Relaxed structures from a DFT study of these cases:
- dimethylbis(methylcyclopentadienyl)hafnium adsorbed on amorphous WO3 with 4.1 OH per nm² (a model of tungsten's native oxide)
- the reaction O-H* + Hf(MeCp)2Me2 → O-Hf(MeCp)2Me* + CH4 (Hf(MeCp)2Me2 = dimethylbis(methylcyclopentadienyl)hafnium) on amorphous WO3 with 4.1 OH per nm² (a model of tungsten's native oxide)
- the reaction Hf(MeCp)2Me2 → Hf(MeCp)2Me* + Me* (Hf(MeCp)2Me2 = dimethylbis(methylcyclopentadienyl)hafnium) on amorphous WO3 with 4.1 OH per nm² (a model of tungsten's native oxide)

They can include metastable forms and reference structures, such as a clean host or a free molecule. Learned potentials proposed many of the starting structures, and made any amorphous part.

A slab (C13H22HfO75W24), relaxed in r2SCAN+rVV10 with the first 41 atoms held:
135
Lattice="13 0 0 -6.5 11.2583 0 0 0 35" pbc="T T F"
O 9.265 6.312 6
O 4.03 7.802 6.834
O 5.083 1.396 6.901
O 6.802 7.093 6.996
W 8.525 6.497 7.505
O 9.619 2.319 7.848
W 5.19 7.299 7.954
O -4.59 11.031 8.09
O 8.461 4.839 8.161
O -3.351 7.589 8.39
W 5.209 1.922 8.495
O -0.436 8.037 8.541
O 4.078 3.421 8.591
O 6.772 2.964 8.651
O 0 2.267 8.779
O 4.562 5.848 8.786
O 1.914 5.646 9.039
W 8.707 3.062 9.056
O 5.324 8.605 9.173
O 6.236 0.538 9.312
O -2.498 9.727 9.434
O 3.776 1.086 9.534
O 7.17 6.813 9.628
W -1.751 8.041 9.59
W 3.143 4.679 9.686
W -3.952 10.958 9.659
O -5.116 9.355 10.006
O -2.032 6.262 10.066
O 8.383 1.628 10.191
O 9.856 3.882 10.182
O 2.038 3.284 10.321
W 0.402 2.379 10.408
O 1.269 0.734 10.642
W 6.707 8.163 10.662
O -0.513 4.042 10.75
W 7.045 0.512 11.014
O 11.819 1.503 11.228
O 2.555 7.682 11.188
O 1.342 10.29 11.179
O 3.686 5.254 11.291
O -0.996 8.367 11.286
O 5.691 9.823 11.354
W -1.941 4.917 11.48
O 5.27 7.285 11.634
O 5.375 0.205 11.742
O -3.495 10.404 11.774
O 9.224 5.733 12.005
O 7.728 7.879 12.204
W 5.108 11.243 12.225
O -1.005 6.112 12.445
W 3.583 7.044 12.362
O 7.274 1.66 12.519
O 3.228 1.693 12.647
O 3.456 10.984 12.729
O 10.618 3.774 12.818
W 3.88 0.152 12.948
O 0.617 2.847 12.886
W -0.719 8.164 13.162
W 8.759 6.792 13.357
O -2.719 7.711 13.366
O 1 8.667 13.383
O 2.382 5.994 13.455
O 3.578 8.453 13.577
O -1.371 9.704 13.649
O 12.576 0.04 13.689
O 7.241 5.868 14.034
O 4.65 5.86 14.105
O 5.313 0.926 14.214
W 6.8 1.909 14.315
O 6.062 3.485 14.329
O 8.607 2.907 14.444
W 2.409 9.773 14.464
O -3.703 10.904 14.521
O 1.436 11.256 14.459
W 0.704 3.264 14.562
O 9.69 5.501 14.621
O 2.58 3.496 14.774
O -0.625 7.147 14.821
O 10.887 1.816 14.873
W 10.136 3.729 14.852
O -0.932 4.063 14.854
H -1.433 6.619 14.938
O 8.242 8.175 14.863
W 3.084 5.316 15.1
H 0.472 5.861 15.269
W 6.094 5.475 15.449
O 3.974 10.462 15.35
O 0.419 1.79 15.534
O 1.087 5.105 15.452
W -4.622 9.782 15.619
W 11.776 0.488 15.724
O 1.822 8.994 15.883
O 6.743 10.448 16.077
O 6.998 1.778 16.232
O 4.445 4.671 16.177
O 2.882 6.736 16.228
H 2.305 7.551 16.214
O 6.12 6.937 16.306
H 7.175 0.927 16.645
H 7.221 3.485 16.586
O 7.161 4.465 16.582
O 10.074 3.743 16.653
O -3.715 9.599 17.046
H -0.804 5.962 17.058
O 11.468 0.87 17.355
H 0.028 3.407 17.458
H -3.546 6.656 17.804
H 8.86 1.476 17.976
C -0.742 5.442 18
C -0.305 4.109 18.208
H 8.008 5.839 18.409
C 9.058 6.046 18.628
H 7.124 3.408 18.742
Hf 10.25 4.159 18.685
C 8.904 2.067 18.876
C -1.12 5.972 19.249
C 8.013 3.09 19.265
H -1.507 6.963 19.422
H 9.092 6.679 19.519
H 0.077 1.718 19.564
C -0.403 3.808 19.584
H 10.782 1.33 19.791
C 9.947 2.01 19.826
C 0.104 2.57 20.244
C -0.933 4.963 20.222
H 1.143 2.716 20.55
C 8.483 3.668 20.471
H 7.215 5.388 20.64
C 9.68 2.993 20.814
H -0.465 2.319 21.14
C 7.786 4.712 21.276
H -1.119 5.064 21.281
H 10.274 3.185 21.694
H 8.491 5.307 21.859
H 7.089 4.244 21.976

A slab (C13H22HfO75W24), relaxed in r2SCAN+rVV10 with the first 41 atoms held:
135
Lattice="13 0 0 -6.5 11.2583 0 0 0 35" pbc="T T F"
O 9.265 6.312 6
O 4.03 7.802 6.834
O 5.082 1.396 6.901
O 6.802 7.093 6.996
W 8.525 6.497 7.505
O 9.619 2.319 7.848
W 5.19 7.299 7.954
O -4.59 11.031 8.09
O 8.461 4.839 8.161
O -3.351 7.589 8.39
W 5.209 1.922 8.495
O -0.436 8.037 8.541
O 4.078 3.421 8.591
O 6.772 2.964 8.651
O 0 2.267 8.779
O 4.562 5.848 8.786
O 1.914 5.646 9.039
W 8.707 3.062 9.056
O 5.324 8.605 9.173
O 6.236 0.538 9.312
O -2.498 9.728 9.434
O 3.776 1.086 9.534
O 7.17 6.813 9.628
W -1.751 8.041 9.59
W 3.144 4.679 9.686
W -3.952 10.958 9.659
O -5.116 9.355 10.006
O -2.032 6.262 10.066
O 8.383 1.628 10.191
O 9.856 3.882 10.182
O 2.038 3.284 10.321
W 0.402 2.379 10.408
O 1.269 0.734 10.642
O -0.513 4.042 10.75
W 6.707 8.163 10.662
W 7.045 0.512 11.014
O 11.819 1.503 11.228
O 2.555 7.682 11.188
O 1.342 10.29 11.179
O 3.686 5.254 11.291
O -0.996 8.367 11.286
O 5.692 9.823 11.353
W -1.94 4.917 11.481
O 5.271 7.285 11.634
O 5.375 0.205 11.743
O -3.495 10.404 11.776
O 9.225 5.735 12.005
O 7.729 7.88 12.204
W 5.108 11.243 12.225
O -1.004 6.111 12.446
W 3.584 7.044 12.362
O 7.274 1.662 12.518
O 3.228 1.693 12.65
O 3.456 10.984 12.727
O 10.616 3.774 12.818
W 3.881 0.152 12.95
O 0.615 2.846 12.885
W -0.719 8.163 13.162
W 8.758 6.793 13.357
O -2.718 7.711 13.368
O 1.001 8.664 13.382
O 2.38 5.994 13.453
O 3.578 8.452 13.577
O -1.371 9.703 13.649
O 12.576 0.039 13.689
O 7.24 5.869 14.032
O 4.647 5.861 14.102
O 5.315 0.927 14.216
W 6.8 1.914 14.314
O 6.061 3.49 14.321
O 8.604 2.906 14.451
W 2.407 9.773 14.464
O -3.702 10.903 14.523
O 1.434 11.253 14.455
W 0.702 3.263 14.561
O 9.687 5.501 14.623
O 2.578 3.496 14.772
O -0.625 7.146 14.823
O 10.885 1.817 14.872
W 10.135 3.73 14.855
O -0.934 4.063 14.853
H -1.434 6.621 14.942
O 8.242 8.176 14.864
W 3.081 5.316 15.098
H 0.469 5.861 15.267
O 3.973 10.461 15.349
O 1.084 5.105 15.45
W 6.091 5.478 15.445
O 0.417 1.79 15.533
W -4.623 9.782 15.62
W 11.773 0.487 15.723
O 1.819 8.994 15.883
O 6.742 10.45 16.078
O 6.994 1.778 16.232
O 4.442 4.671 16.173
O 2.878 6.736 16.225
H 2.302 7.553 16.211
O 6.115 6.942 16.299
H 7.203 3.486 16.594
O 7.153 4.466 16.583
H 7.08 0.92 16.658
O 10.076 3.744 16.656
O -3.717 9.599 17.048
H -0.79 5.96 17.078
O 11.464 0.87 17.354
H 0.03 3.396 17.452
H -3.527 6.647 17.813
H 8.825 1.497 17.967
C -0.731 5.429 18.014
C -0.301 4.093 18.208
H 8.022 5.838 18.416
C 9.072 6.04 18.637
Hf 10.254 4.147 18.691
H 7.124 3.445 18.765
C 8.884 2.076 18.874
C 8.01 3.107 19.28
C -1.107 5.948 19.268
H 0.059 1.683 19.538
H 9.107 6.675 19.527
H -1.488 6.939 19.452
C -0.401 3.777 19.581
H 10.756 1.301 19.772
C 9.932 1.993 19.817
C 0.096 2.528 20.227
C -0.926 4.928 20.232
H 1.138 2.661 20.531
C 8.497 3.665 20.489
H 7.253 5.4 20.688
C 9.686 2.97 20.816
H -0.473 2.272 21.122
C 7.825 4.713 21.31
H -1.11 5.02 21.292
H 10.289 3.146 21.694
H 8.546 5.294 21.887
H 7.133 4.248 22.019

A slab (C14H26HfO75W24), relaxed in r2SCAN+rVV10 with the first 41 atoms held:
140
Lattice="13 0 0 -6.5 11.2583 0 0 0 35" pbc="T T F"
O 9.265 6.312 6
O 4.03 7.802 6.834
O 5.083 1.396 6.901
O 6.802 7.093 6.996
W 8.525 6.497 7.505
O 9.619 2.319 7.848
W 5.19 7.299 7.954
O -4.59 11.031 8.09
O 8.461 4.839 8.161
O -3.351 7.589 8.39
W 5.209 1.922 8.495
O -0.436 8.037 8.541
O 4.078 3.421 8.591
O 6.772 2.964 8.651
O 0 2.267 8.779
O 4.562 5.848 8.786
O 1.914 5.646 9.039
W 8.707 3.062 9.056
O 5.324 8.605 9.173
O 6.236 0.538 9.312
O -2.498 9.727 9.434
O 3.776 1.086 9.534
O 7.17 6.813 9.628
W -1.751 8.041 9.59
W 3.143 4.679 9.686
W -3.952 10.958 9.659
O -5.116 9.355 10.006
O -2.032 6.262 10.066
O 8.383 1.628 10.191
O 9.856 3.882 10.182
O 2.038 3.284 10.321
W 0.402 2.379 10.408
O 1.269 0.734 10.642
W 6.707 8.163 10.662
O -0.513 4.042 10.75
W 7.045 0.512 11.014
O 11.819 1.503 11.228
O 2.555 7.682 11.188
O 1.342 10.29 11.179
O 3.686 5.254 11.291
O -0.996 8.367 11.286
O 5.69 9.835 11.322
W -1.932 4.935 11.453
O 5.275 7.294 11.639
O 5.376 0.177 11.748
O -3.503 10.409 11.786
O 9.241 5.734 12.027
O 7.752 7.879 12.187
W 5.129 11.237 12.23
O -1.009 6.113 12.441
W 3.579 7.036 12.365
O 7.249 1.658 12.509
O 3.268 1.703 12.627
O 3.476 10.962 12.725
O 10.631 3.743 12.777
O 0.638 2.821 12.865
W 3.89 0.155 12.951
W -0.714 8.162 13.176
O 1.001 8.677 13.339
W 8.744 6.804 13.363
O -2.716 7.689 13.438
O 2.377 6 13.477
O 3.587 8.447 13.568
O -1.381 9.697 13.671
O 6.127 11.211 13.679
O 4.661 5.844 14.106
O 7.26 5.868 14.051
O 5.317 0.93 14.257
W 6.803 1.921 14.329
O 8.624 2.912 14.326
O 6.074 3.503 14.325
W 2.408 9.778 14.432
O 1.421 11.241 14.422
W 0.719 3.251 14.546
O -3.733 10.939 14.519
O 9.693 5.467 14.649
O 10.947 1.777 14.661
O 2.602 3.493 14.713
W 10.157 3.718 14.707
O -0.898 4.088 14.779
O -0.558 7.17 14.825
O 8.153 8.233 14.795
H -1.355 6.659 15.04
W 3.101 5.298 15.107
O 3.956 10.469 15.345
O 0.427 1.779 15.507
W 6.104 5.468 15.473
H 0.501 5.774 15.5
O 1.129 5.023 15.582
W -4.698 9.822 15.582
W 11.747 0.512 15.673
O 1.814 8.962 15.829
H 2.338 7.563 16.147
O 6.686 10.49 16.132
O 7.147 1.849 16.196
O 4.455 4.657 16.188
O 2.901 6.738 16.213
O 6.102 6.952 16.291
O 10.152 3.506 16.547
O 7.181 4.499 16.617
H -0.514 10.28 16.614
H 3.94 0.726 16.729
H 7.275 3.517 16.652
H 7.059 1.044 16.752
H -1.712 8.124 16.927
O -3.778 9.568 16.985
H 10.496 2.766 17.083
O 11.32 1.071 17.232
C -0.285 10.731 17.571
C 4.148 1.05 17.749
H 4.277 2.136 17.728
H 0.765 7.527 17.799
C -1.456 7.739 17.901
H 1.715 9.862 18.081
C 5.392 0.403 18.265
H 3.279 0.829 18.371
C -0.149 7.435 18.366
C 0.891 10.503 18.351
H -3.427 7.633 18.924
C -2.361 7.479 18.955
C 7.282 0.023 19.522
C 6.051 0.712 19.478
H -3.727 10.133 19.486
Hf -0.954 9.447 19.607
C -0.241 6.984 19.704
C -1.61 7.032 20.064
H 5.671 1.376 20.24
H 8.003 0.066 20.322
H 1.827 6.954 20.286
C -2.979 10.109 20.284
H 1.01 5.396 20.381
C 0.883 6.471 20.541
H -2.947 11.104 20.741
H -2.007 6.785 21.038
H -3.346 9.407 21.042
H 0.696 6.628 21.603
H 1.006 9.144 21.695
C -0.062 9.384 21.656
H -0.183 10.367 22.126
H -0.579 8.652 22.284
